Relaxed point defects in NaDyS2 (R-3m)

Each is one defect in a periodic cell, named by the atoms that it adds and removes. Nearby atoms may have rearranged, and its site needn't be the most stable one. Unless it was free, the lattice is the bulk crystal's, which may come from another functional.

S in place of one Dy atom (Dy11Na12S25, charge -4, atomic moments summing to 0.7 μB), loosely relaxed in r2SCAN+rVV10:
48
Lattice="-7.9053 2.2821 -6.5631 -1.9763 -7.9872 -6.5631 -9.8817 1.141 6.5631" pbc="T T T"
Dy -9.847 -3.375 -9.842
S -5.903 -5.678 -8.376
S -7.861 -2.28 -8.372
S -9.845 -5.69 -8.334
S -11.803 -2.279 -8.321
Na -15.79 -4.56 -6.619
Na -13.758 -1.102 -6.552
Na -9.806 -1.09 -6.564
Na -11.745 -4.612 -6.472
Na -7.934 -4.586 -6.485
Na -4.1 -4.519 -6.476
Na -5.97 -1.297 -6.471
S -7.71 -6.89 -4.881
S -9.821 -3.238 -4.881
S -17.755 -3.407 -4.812
S -13.776 -3.431 -4.835
S -11.827 0.016 -4.775
S -7.862 0.023 -4.751
S -3.909 -6.825 -4.747
S -5.895 -3.408 -4.745
S -10.926 -6.318 -3.374
Dy -13.503 -5.714 -3.311
Dy -11.781 -2.366 -3.281
Dy -15.783 -2.273 -3.316
Dy -9.862 1.148 -3.294
Dy -5.869 1.142 -3.281
Dy -13.869 1.245 -3.285
Dy -6.016 -5.7 -3.244
Dy -7.942 -2.365 -3.245
Dy -3.888 -2.248 -3.23
S -13.852 -1.157 -1.897
S -9.855 -1.123 -1.784
S -5.896 -1.1 -1.759
S -11.828 2.29 -1.784
S -7.756 -4.48 -1.653
S -1.942 -1.125 -1.721
S -12.093 -4.23 -1.47
S -15.633 1.902 -1.465
Na -11.603 -6.702 -0.279
Na -9.876 -3.398 -0.051
Na -12.215 -0.157 -0.144
Na -3.866 0.041 -0.003
Na -7.884 0.111 0.092
S -10.342 0.866 1.208
S -7.879 -2.239 1.728
S -11.857 -2.267 1.835
S -13.815 1.133 1.839
Dy -9.72 -0.861 3.251

Na in place of one S atom (Dy12Na13S23, charge +1), loosely relaxed in r2SCAN+rVV10:
48
Lattice="-7.9053 2.2821 -6.5631 -1.9763 -7.9872 -6.5631 -9.8817 1.141 6.5631" pbc="T T T"
Dy -9.89 -3.431 -9.89
S -5.924 -5.733 -8.35
S -11.856 -2.282 -8.387
S -7.928 -2.263 -8.352
Na -9.884 -5.705 -6.858
Na -15.857 -4.549 -6.6
Na -12.273 -4.342 -6.593
Na -7.509 -4.336 -6.58
Na -9.879 -1.14 -6.614
S -7.946 -6.823 -4.902
S -9.886 -3.463 -4.903
S -3.947 -6.842 -4.835
S -17.799 -3.425 -4.806
S -13.896 -3.39 -4.786
S -5.856 -3.378 -4.805
S -11.851 0.005 -4.838
S -7.902 0.007 -4.834
Dy -5.93 -5.7 -3.357
Dy -7.904 -2.283 -3.358
Dy -9.879 1.147 -3.361
Dy -13.822 -5.704 -3.324
Dy -9.879 -5.699 -3.288
Dy -15.841 -2.299 -3.264
Dy -11.867 -2.283 -3.326
Dy -3.919 -2.262 -3.288
Dy -13.84 1.136 -3.327
Dy -5.942 1.144 -3.328
S -11.85 -4.556 -1.815
S -7.893 -4.555 -1.823
S -13.827 -1.134 -1.809
S -9.879 -1.143 -1.844
S -5.931 -1.134 -1.827
S -1.948 -1.121 -1.805
S -15.801 2.288 -1.816
S -11.863 2.289 -1.842
Na -11.849 -6.839 -0.03
Na -9.895 -3.465 -0.038
Na -13.772 -3.415 -0.043
Na -5.939 -3.426 -0.035
Na -7.922 -0.467 -0.033
Na -11.861 0 -0.049
Na -3.949 0.001 -0.048
Na -15.774 0.051 -0.044
S -11.831 -2.293 1.743
S -13.832 1.173 1.743
S -9.843 1.164 1.663
S -7.911 -2.346 1.778
Dy -9.879 -1.127 3.243

Na in place of one S atom (Dy12Na13S23, charge +3), loosely relaxed in r2SCAN+rVV10:
48
Lattice="-7.9053 2.2821 -6.5631 -1.9763 -7.9872 -6.5631 -9.8817 1.141 6.5631" pbc="T T T"
Dy -9.884 -3.201 -10.071
S -11.809 -2.332 -8.376
S -6.004 -5.765 -8.343
S -7.993 -2.32 -8.344
Na -1.975 -7.986 -6.562
Na -15.826 -4.539 -6.594
Na -12.37 -4.3 -6.555
Na -9.883 -1.183 -6.606
Na -7.438 -4.3 -6.511
Na -9.897 -5.701 -6.435
S -7.958 -6.823 -4.867
S -9.889 -3.474 -4.862
S -11.957 -0.057 -4.907
S -3.91 -6.866 -4.785
S -7.901 0.048 -4.783
S -17.836 -3.45 -4.749
S -13.922 -3.411 -4.726
S -5.831 -3.366 -4.747
Dy -10.082 1.027 -3.546
Dy -5.737 1.03 -3.507
Dy -13.787 -5.708 -3.258
Dy -5.916 -5.702 -3.336
Dy -11.902 -2.315 -3.282
Dy -7.896 -2.272 -3.334
Dy -13.886 1.12 -3.284
Dy -9.858 -5.69 -3.171
Dy -15.845 -2.303 -3.219
Dy -3.913 -2.26 -3.217
S -9.871 -1.076 -1.857
S -11.802 2.258 -1.86
S -7.863 -4.541 -1.781
S -13.837 -1.141 -1.772
S -5.944 -1.074 -1.813
S -11.853 -4.545 -1.746
S -1.942 -1.122 -1.748
S -15.793 2.278 -1.748
Na -11.814 0.027 -0.089
Na -5.985 -3.452 -0.016
Na -13.81 -3.394 -0.031
Na -9.866 -3.443 -0.033
Na -7.923 -0.564 0.015
Na -15.775 0.008 -0.031
Na -3.988 0.017 -0.042
S -11.839 -2.173 1.698
S -13.73 1.103 1.699
S -9.825 1.174 1.713
S -7.94 -2.364 1.837
Dy -9.861 -1.099 3.305

Na in place of one S atom (Dy12Na13S23, charge +2, atomic moments summing to 0.4 μB), loosely relaxed in r2SCAN+rVV10:
48
Lattice="-7.9053 2.2821 -6.5631 -1.9763 -7.9872 -6.5631 -9.8817 1.141 6.5631" pbc="T T T"
Dy -9.886 -3.329 -9.975
S -5.958 -5.741 -8.354
S -11.837 -2.301 -8.39
S -7.952 -2.288 -8.356
Na -9.884 -5.704 -6.678
Na -15.847 -4.544 -6.604
Na -12.307 -4.321 -6.58
Na -7.476 -4.315 -6.554
Na -9.874 -1.149 -6.625
S -7.952 -6.821 -4.907
S -9.885 -3.47 -4.908
S -11.881 -0.012 -4.872
S -3.932 -6.851 -4.828
S -17.817 -3.437 -4.793
S -13.907 -3.392 -4.776
S -5.848 -3.373 -4.789
S -7.9 0.024 -4.827
Dy -5.922 -5.7 -3.357
Dy -7.899 -2.276 -3.357
Dy -9.964 1.096 -3.444
Dy -5.85 1.095 -3.413
Dy -13.811 -5.693 -3.309
Dy -9.866 -5.692 -3.254
Dy -15.843 -2.299 -3.259
Dy -11.882 -2.299 -3.321
Dy -3.924 -2.263 -3.267
Dy -13.861 1.132 -3.321
S -9.879 -1.12 -1.858
S -11.84 2.277 -1.855
S -11.853 -4.551 -1.799
S -7.879 -4.547 -1.816
S -13.828 -1.136 -1.808
S -5.94 -1.109 -1.827
S -1.94 -1.117 -1.805
S -15.799 2.284 -1.8
Na -11.846 0.005 -0.07
Na -3.96 0.01 -0.06
Na -11.851 -6.84 -0.032
Na -9.884 -3.46 -0.041
Na -13.794 -3.404 -0.045
Na -5.946 -3.431 -0.039
Na -7.928 -0.506 -0.018
Na -15.774 0.03 -0.048
S -11.836 -2.252 1.722
S -13.797 1.147 1.721
S -9.835 1.171 1.667
S -7.916 -2.355 1.788
Dy -9.862 -1.123 3.256

Dy in place of one S atom (Dy13Na12S23, charge +1, atomic moments summing to 1.2 μB), relaxed in r2SCAN+rVV10:
48
Lattice="-7.9053 2.2821 -6.5631 -1.9763 -7.9872 -6.5631 -9.8817 1.141 6.5631" pbc="T T T"
Na -9.877 -5.704 -13.107
Dy -9.919 -3.405 -9.805
S -11.901 -2.229 -8.364
S -5.862 -5.741 -8.326
S -7.916 -2.241 -8.318
Na -12.509 -4.227 -6.722
Na -7.285 -4.242 -6.668
Na -9.871 -1.113 -6.584
Dy -9.891 -5.679 -6.548
Na -15.926 -4.56 -6.543
S -7.975 -6.781 -4.944
S -9.857 -3.502 -4.926
S -3.948 -6.848 -4.778
S -13.917 -3.385 -4.766
S -5.834 -3.365 -4.786
S -11.872 -0.006 -4.82
S -7.904 0.016 -4.767
S -17.835 -3.455 -4.71
Dy -13.814 -5.702 -3.316
Dy -5.946 -5.672 -3.343
Dy -11.892 -2.287 -3.31
Dy -7.88 -2.299 -3.333
Dy -3.892 -2.24 -3.287
Dy -13.863 1.117 -3.319
Dy -9.906 1.133 -3.305
Dy -9.878 -5.71 -3.177
Dy -15.849 -2.308 -3.249
Dy -5.921 1.101 -3.226
S -11.859 -4.55 -1.786
S -7.881 -4.548 -1.757
S -9.901 -1.191 -1.832
S -5.905 -1.199 -1.787
S -13.825 -1.132 -1.781
S -1.919 -1.113 -1.788
S -15.805 2.265 -1.782
S -11.928 2.291 -1.844
Na -7.92 -0.694 -0.129
Na -9.929 -3.511 0.017
Na -13.736 -3.426 0.004
Na -5.924 -3.42 -0.012
Na -11.88 -0.012 -0.028
Na -3.923 -0.006 -0.025
Na -15.773 0.082 0.008
S -9.792 1.184 1.616
S -7.92 -2.381 1.797
S -11.825 -2.291 1.771
S -13.823 1.18 1.767
Dy -9.867 -1.134 3.255

Dy in place of one S atom (Dy13Na12S23, charge +3), relaxed in r2SCAN+rVV10:
48
Lattice="-7.9053 2.2821 -6.5631 -1.9763 -7.9872 -6.5631 -9.8817 1.141 6.5631" pbc="T T T"
Dy -9.895 -3.394 -9.933
S -5.928 -5.755 -8.361
S -11.844 -2.281 -8.399
S -7.95 -2.264 -8.359
Na -12.565 -4.215 -6.727
Na -7.247 -4.197 -6.686
Na -15.882 -4.578 -6.565
Na -9.881 -1.087 -6.642
Dy -9.885 -5.687 -6.447
S -8.011 -6.772 -4.977
S -9.871 -3.534 -4.961
S -11.876 -0.01 -4.867
S -3.95 -6.852 -4.84
S -17.827 -3.448 -4.808
S -13.922 -3.38 -4.765
S -5.82 -3.358 -4.78
S -7.911 0.007 -4.834
Dy -5.886 -5.673 -3.373
Dy -7.854 -2.258 -3.365
Dy -9.927 1.117 -3.39
Dy -5.91 1.115 -3.364
Dy -13.855 -5.682 -3.319
Dy -15.867 -2.314 -3.282
Dy -11.914 -2.267 -3.328
Dy -3.879 -2.241 -3.298
Dy -13.85 1.085 -3.333
Dy -9.861 -5.693 -3.043
S -9.895 -1.174 -1.887
S -11.9 2.288 -1.894
S -11.873 -4.54 -1.806
S -7.85 -4.535 -1.802
S -13.846 -1.142 -1.813
S -5.913 -1.131 -1.833
S -1.907 -1.1 -1.835
S -15.799 2.255 -1.808
Na -7.94 -0.75 -0.156
Na -11.885 -0.016 -0.096
Na -3.9 -0.021 -0.08
Na -9.925 -3.471 -0.002
Na -13.747 -3.409 -0.026
Na -5.906 -3.409 -0.033
Na -0.02 -0.014 -0.012
Na -15.764 0.067 -0.021
S -9.771 1.207 1.584
S -11.818 -2.262 1.721
S -13.797 1.166 1.722
S -7.916 -2.376 1.793
Dy -9.876 -1.174 3.247

Dy in place of one S atom (Dy13Na12S23, charge +5), loosely relaxed in r2SCAN+rVV10:
48
Lattice="-7.9053 2.2821 -6.5631 -1.9763 -7.9872 -6.5631 -9.8817 1.141 6.5631" pbc="T T T"
Dy -9.891 -3.204 -10.131
S -11.77 -2.358 -8.367
S -6.049 -5.788 -8.346
S -8.038 -2.339 -8.348
Na -12.593 -4.236 -6.647
Na -7.18 -4.139 -6.601
Na -9.883 -1.136 -6.626
Na -15.828 -4.572 -6.549
Na -7.939 2.266 -6.539
Dy -9.836 -5.682 -6.281
S -8.016 -6.767 -4.889
S -9.867 -3.56 -4.89
S -11.986 -0.072 -4.912
S -3.945 -6.854 -4.815
S -17.856 -3.463 -4.79
S -7.909 0.013 -4.817
S -13.94 -3.406 -4.694
S -5.789 -3.342 -4.686
Dy -10.093 1.019 -3.593
Dy -5.747 1.023 -3.567
Dy -5.867 -5.67 -3.31
Dy -11.952 -2.299 -3.259
Dy -7.843 -2.242 -3.312
Dy -13.899 1.07 -3.259
Dy -13.829 -5.673 -3.22
Dy -15.892 -2.327 -3.243
Dy -3.878 -2.238 -3.191
Dy -9.852 -5.687 -2.923
S -9.892 -1.086 -1.897
S -11.819 2.244 -1.9
S -13.871 -1.161 -1.768
S -1.905 -1.1 -1.761
S -5.948 -1.028 -1.804
S -11.878 -4.526 -1.716
S -7.833 -4.519 -1.738
S -15.791 2.248 -1.717
Na -7.976 -0.806 -0.083
Na -11.846 0.004 -0.128
Na -3.947 -0.003 -0.064
Na -13.788 -3.373 0.001
Na -9.902 -3.431 0.017
Na -5.96 -3.444 -0.004
Na -15.743 0.02 0.003
S -9.73 1.234 1.642
S -11.822 -2.13 1.705
S -13.684 1.101 1.705
S -7.943 -2.383 1.87
Dy -9.851 -1.151 3.341

Dy in place of one S atom (Dy13Na12S23, charge -1, atomic moments summing to 1.2 μB), relaxed in r2SCAN+rVV10:
48
Lattice="-7.9053 2.2821 -6.5631 -1.9763 -7.9872 -6.5631 -9.8817 1.141 6.5631" pbc="T T T"
Dy -9.915 -3.46 -9.748
S -5.839 -5.742 -8.318
S -11.905 -2.211 -8.348
S -7.894 -2.213 -8.307
Dy -9.865 -5.663 -6.726
Na -12.475 -4.235 -6.718
Na -7.28 -4.248 -6.674
Na -9.886 -1.094 -6.572
Na -15.931 -4.557 -6.549
Na -7.919 2.276 -6.524
S -7.986 -6.791 -4.947
S -9.876 -3.507 -4.93
S -3.963 -6.857 -4.774
S -13.924 -3.384 -4.778
S -5.844 -3.371 -4.789
S -11.857 0.003 -4.802
S -7.921 0.005 -4.769
S -17.825 -3.445 -4.736
Dy -13.822 -5.707 -3.344
Dy -5.937 -5.69 -3.339
Dy -15.855 -2.308 -3.251
Dy -11.876 -2.273 -3.322
Dy -7.892 -2.286 -3.335
Dy -3.892 -2.244 -3.307
Dy -13.839 1.123 -3.327
Dy -9.886 -5.714 -3.213
Dy -5.972 1.134 -3.18
Dy -9.833 1.175 -3.137
S -11.859 -4.562 -1.796
S -7.887 -4.551 -1.763
S -9.913 -1.25 -1.796
S -5.891 -1.211 -1.78
S -13.826 -1.134 -1.781
S -1.917 -1.11 -1.799
S -15.812 2.274 -1.792
S -11.981 2.311 -1.8
Na -7.914 -0.658 -0.137
Na -9.931 -3.521 0.01
Na -13.727 -3.448 0.006
Na -5.91 -3.411 -0.015
Na -11.871 -0.006 -0.026
Na -3.913 -0.024 -0.013
Na -15.78 0.092 0.008
S -9.791 1.187 1.62
S -7.922 -2.379 1.782
S -11.831 -2.303 1.757
S -13.839 1.176 1.75
Dy -9.876 -1.139 3.231

Dy in place of one S atom (Dy13Na12S23, charge +2, atomic moments summing to 0.7 μB), loosely relaxed in r2SCAN+rVV10:
48
Lattice="-7.9053 2.2821 -6.5631 -1.9763 -7.9872 -6.5631 -9.8817 1.141 6.5631" pbc="T T T"
Dy -9.892 -3.393 -9.894
S -11.843 -2.291 -8.358
S -5.913 -5.756 -8.332
S -7.944 -2.255 -8.329
Na -12.557 -4.259 -6.698
Na -7.226 -4.192 -6.665
Na -15.911 -4.566 -6.556
Na -9.872 -1.092 -6.594
Na -7.906 2.276 -6.563
Dy -9.834 -5.629 -6.446
S -7.972 -6.79 -4.928
S -9.874 -3.479 -4.905
S -3.945 -6.864 -4.788
S -17.824 -3.449 -4.771
S -11.876 -0.012 -4.828
S -7.911 0.011 -4.781
S -13.923 -3.389 -4.744
S -5.824 -3.361 -4.741
Dy -13.82 -5.7 -3.306
Dy -5.919 -5.683 -3.335
Dy -15.863 -2.311 -3.254
Dy -11.913 -2.274 -3.289
Dy -7.875 -2.282 -3.318
Dy -3.885 -2.247 -3.257
Dy -13.859 1.089 -3.304
Dy -9.927 1.11 -3.314
Dy -5.904 1.114 -3.319
Dy -9.89 -5.717 -3.125
S -11.923 2.281 -1.86
S -11.879 -4.537 -1.774
S -7.864 -4.547 -1.768
S -9.906 -1.194 -1.843
S -13.855 -1.147 -1.773
S -5.916 -1.137 -1.791
S -1.919 -1.111 -1.796
S -15.799 2.245 -1.777
Na -7.963 -0.699 -0.117
Na -9.92 -3.498 -0.001
Na -13.747 -3.429 0.008
Na -5.927 -3.423 -0.005
Na -11.876 -0.004 -0.048
Na -3.903 -0.015 -0.032
Na -15.776 0.075 0.01
S -9.787 1.204 1.63
S -7.925 -2.375 1.808
S -11.827 -2.27 1.753
S -13.808 1.16 1.756
Dy -9.873 -1.139 3.259

Dy in place of one S atom (Dy13Na12S23, charge +4, atomic moments summing to 0.5 μB), relaxed in r2SCAN+rVV10:
48
Lattice="-7.9053 2.2821 -6.5631 -1.9763 -7.9872 -6.5631 -9.8817 1.141 6.5631" pbc="T T T"
Dy -9.891 -3.299 -10.041
S -5.979 -5.767 -8.365
S -11.814 -2.309 -8.4
S -7.986 -2.295 -8.367
Na -12.574 -4.217 -6.707
Na -7.22 -4.168 -6.654
Na -15.862 -4.576 -6.572
Na -9.878 -1.106 -6.649
Dy -9.867 -5.686 -6.391
S -8.015 -6.769 -4.96
S -9.871 -3.546 -4.952
S -11.916 -0.032 -4.9
S -3.946 -6.856 -4.841
S -17.837 -3.452 -4.814
S -5.803 -3.348 -4.751
S -7.91 0.012 -4.839
S -13.928 -3.39 -4.746
Dy -10.011 1.066 -3.495
Dy -5.828 1.072 -3.473
Dy -5.878 -5.671 -3.362
Dy -7.85 -2.252 -3.355
Dy -13.841 -5.68 -3.29
Dy -15.874 -2.319 -3.276
Dy -11.927 -2.278 -3.311
Dy -3.874 -2.237 -3.265
Dy -13.868 1.078 -3.314
Dy -9.855 -5.688 -3.011
S -9.892 -1.136 -1.898
S -11.865 2.271 -1.907
S -11.875 -4.532 -1.783
S -7.84 -4.528 -1.788
S -13.855 -1.152 -1.805
S -5.928 -1.09 -1.834
S -1.904 -1.098 -1.816
S -15.794 2.253 -1.787
Na -7.953 -0.778 -0.128
Na -11.877 -0.006 -0.117
Na -3.922 -0.013 -0.087
Na -9.911 -3.454 -0.011
Na -13.767 -3.402 -0.026
Na -5.923 -3.419 -0.038
Na -15.759 0.05 -0.028
Na -0.022 -0.014 -0.013
S -9.755 1.219 1.589
S -11.819 -2.215 1.7
S -13.758 1.143 1.703
S -7.926 -2.381 1.818
Dy -9.866 -1.161 3.273

Dy in place of one Na atom (Dy13Na11S24, charge +2), loosely relaxed in r2SCAN+rVV10:
48
Lattice="-7.9053 2.2821 -6.5631 -1.9763 -7.9872 -6.5631 -9.8817 1.141 6.5631" pbc="T T T"
Dy -9.882 -3.398 -9.802
S -5.931 -5.696 -8.351
S -7.897 -2.292 -8.351
S -9.884 -5.706 -8.347
S -11.869 -2.294 -8.349
Na -15.741 -4.557 -6.558
Na -11.854 -4.574 -6.562
Na -7.915 -4.569 -6.572
Na -3.987 -4.51 -6.562
Na -9.926 -1.197 -6.568
S -3.897 -6.884 -4.878
S -17.846 -3.455 -4.877
S -7.91 0.063 -4.876
S -7.91 -6.862 -4.78
S -13.823 -3.418 -4.777
S -9.897 -3.42 -4.785
S -5.932 -3.424 -4.799
S -11.861 -0.004 -4.786
Dy -13.856 -5.696 -3.328
Dy -9.87 -5.696 -3.329
Dy -5.952 -5.694 -3.284
Dy -15.787 -2.267 -3.272
Dy -11.854 -2.254 -3.283
Dy -7.91 -2.314 -3.283
Dy -3.977 -2.303 -3.294
Dy -13.806 1.125 -3.283
Dy -9.902 1.13 -3.237
Dy -5.908 1.132 -3.24
S -7.904 -4.568 -1.786
S -13.834 -1.144 -1.768
S -9.865 -1.146 -1.782
S -5.941 -1.146 -1.792
S -11.856 2.298 -1.781
S -11.856 -4.629 -1.687
S -1.92 -1.108 -1.688
S -15.866 2.315 -1.691
Na -9.841 -3.367 0.002
Na -5.931 -3.424 -0.004
Na -15.779 -0.056 -0.002
Na -11.852 0.001 0.004
Na -7.906 0.003 -0.001
Na -4.028 -0.003 -0.005
S -11.865 -2.277 1.781
S -7.893 -2.274 1.785
S -13.833 1.126 1.786
S -9.883 1.138 1.779
Dy -9.885 -1.169 3.235
Dy -9.88 1.14 6.561
